Relaxed point defects in Pt2Si3 (P63/mmc)

Each is one defect in a periodic cell, named by the atoms that it adds and removes. Nearby atoms may have rearranged, and its site needn't be the most stable one. Unless it was free, the lattice is the bulk crystal's, which may come from another functional.

Ga in place of one Pt atom (GaPt27Si42), relaxed in r2SCAN:
70
Lattice="-9.7744 3.3859 0 1.9549 -10.1578 0 0 0 12.011" pbc="T T T"
Si 0.081 -8.988 0.633
Si -5.723 -5.662 0.785
Si -1.883 -5.59 0.797
Si -7.726 -2.17 0.761
Si -3.77 -2.199 0.766
Si 0.109 -2.236 0.795
Si -5.737 1.136 0.8
Pt -1.761 -7.831 1.63
Ga -7.605 -4.414 1.634
Pt -1.756 -0.999 1.618
Pt 0.124 -4.465 1.679
Pt -3.782 -4.415 1.678
Pt -5.691 -1.103 1.666
Pt -7.643 2.273 1.688
Si -1.902 -3.338 2.942
Si -3.849 -6.751 2.964
Si -7.781 0.027 2.995
Si -3.88 0.017 3.021
Si -0.09 -6.725 3.177
Si -5.726 -3.299 3.24
Si -0.032 -0.081 3.189
Pt -7.843 -4.509 4.133
Pt -2.043 -7.944 4.349
Pt -2.062 -1.186 4.332
Pt -3.953 -4.606 4.399
Pt -0.125 -4.526 4.395
Pt -5.946 -1.102 4.388
Pt -7.956 2.211 4.406
Si -0.001 -9.027 5.142
Si -5.922 -5.667 5.226
Si -7.884 -2.252 5.204
Si -3.979 -2.296 5.231
Si -1.999 -5.698 5.275
Si -0.093 -2.278 5.27
Si -5.942 1.153 5.262
Si -7.725 -4.413 6.677
Si -1.892 -7.881 6.768
Si -3.835 -4.471 6.81
Si 0.03 -4.463 6.812
Si -1.922 -1.059 6.754
Si -5.801 -1.038 6.789
Si -7.793 2.311 6.817
Pt 0.153 -8.923 7.552
Pt -3.837 -2.181 7.649
Pt -7.729 -2.145 7.638
Pt -5.791 -5.552 7.654
Pt -1.878 -5.617 7.689
Pt 0.032 -2.185 7.679
Pt -5.794 1.228 7.684
Si -5.881 -3.373 8.942
Si -3.992 -0.031 8.938
Si -0.035 -6.81 8.995
Si -1.98 -3.404 9.019
Si -7.855 -0.01 9.021
Si -0.047 -0.013 8.987
Si -3.96 -6.774 9.066
Pt -0.222 -9.171 10.231
Pt -6.011 -5.764 10.374
Pt -2.073 -5.701 10.397
Pt -7.954 -2.4 10.355
Pt -4.04 -2.38 10.358
Pt -0.081 -2.366 10.388
Pt -5.991 1.028 10.39
Si -7.993 -4.653 11.094
Si -2.041 -7.948 11.224
Si -5.94 -1.212 11.24
Si -2.019 -1.206 11.206
Si -4.006 -4.584 11.261
Si -0.059 -4.588 11.265
Si -7.882 2.185 11.282

Ga in place of one Si atom (GaPt28Si41), relaxed in r2SCAN:
70
Lattice="-9.7744 3.3859 0 1.9549 -10.1578 0 0 0 12.011" pbc="T T T"
Si 0.018 -9.034 0.787
Si -5.875 -5.652 0.786
Si -1.953 -5.641 0.773
Si -3.93 -2.275 0.761
Si -7.822 -2.226 0.762
Si 0 -2.239 0.788
Si -5.834 1.122 0.761
Pt -1.943 -7.897 1.649
Pt -7.814 -4.461 1.636
Pt -3.912 -4.522 1.648
Pt -0.004 -4.506 1.649
Pt -2 -1.152 1.637
Pt -5.862 -1.125 1.648
Pt -7.773 2.231 1.636
Ga -7.816 -6.77 3.008
Si -3.91 -6.784 3.003
Si 0.017 -6.766 3.005
Si -5.87 -3.391 3.004
Si -1.962 -3.374 3.005
Si -7.818 0.013 3.005
Si -3.896 -0.001 3.005
Pt -1.933 -7.9 4.358
Pt -7.816 -4.456 4.373
Pt -3.915 -4.527 4.357
Pt -0.003 -4.495 4.358
Pt -1.997 -1.153 4.375
Pt -5.859 -1.128 4.36
Pt -7.767 2.231 4.373
Si 0.023 -9.037 5.224
Si -5.88 -5.652 5.222
Si -1.951 -5.641 5.23
Si -3.929 -2.279 5.246
Si -7.824 -2.222 5.246
Si 0.004 -2.233 5.225
Si -5.828 1.12 5.246
Si -1.934 -7.897 6.776
Si -7.816 -4.497 6.782
Si -3.914 -4.528 6.775
Si -0.005 -4.498 6.777
Si -5.86 -1.128 6.784
Si -1.963 -1.135 6.784
Si -7.8 2.252 6.782
Pt 0.013 -9.031 7.653
Pt -5.869 -5.646 7.652
Pt -1.952 -5.641 7.651
Pt -3.915 -2.272 7.658
Pt -7.823 -2.239 7.658
Pt 0.006 -2.244 7.653
Pt -5.841 1.128 7.658
Si -7.816 -6.77 9.012
Si -3.907 -6.771 9.007
Si 0.005 -6.771 9.008
Si -5.877 -3.39 9.01
Si -1.951 -3.382 9.009
Si -7.813 0.019 9.01
Si -3.893 -0.009 9.01
Pt 0.012 -9.031 10.368
Pt -5.868 -5.648 10.367
Pt -1.951 -5.642 10.364
Pt -3.915 -2.266 10.361
Pt -7.821 -2.243 10.361
Pt 0 -2.247 10.368
Pt -5.848 1.13 10.361
Si -1.937 -7.899 11.24
Si -7.815 -4.5 11.237
Si -3.913 -4.525 11.239
Si -0.004 -4.501 11.241
Si -5.862 -1.126 11.234
Si -1.963 -1.132 11.239
Si -7.807 2.252 11.238
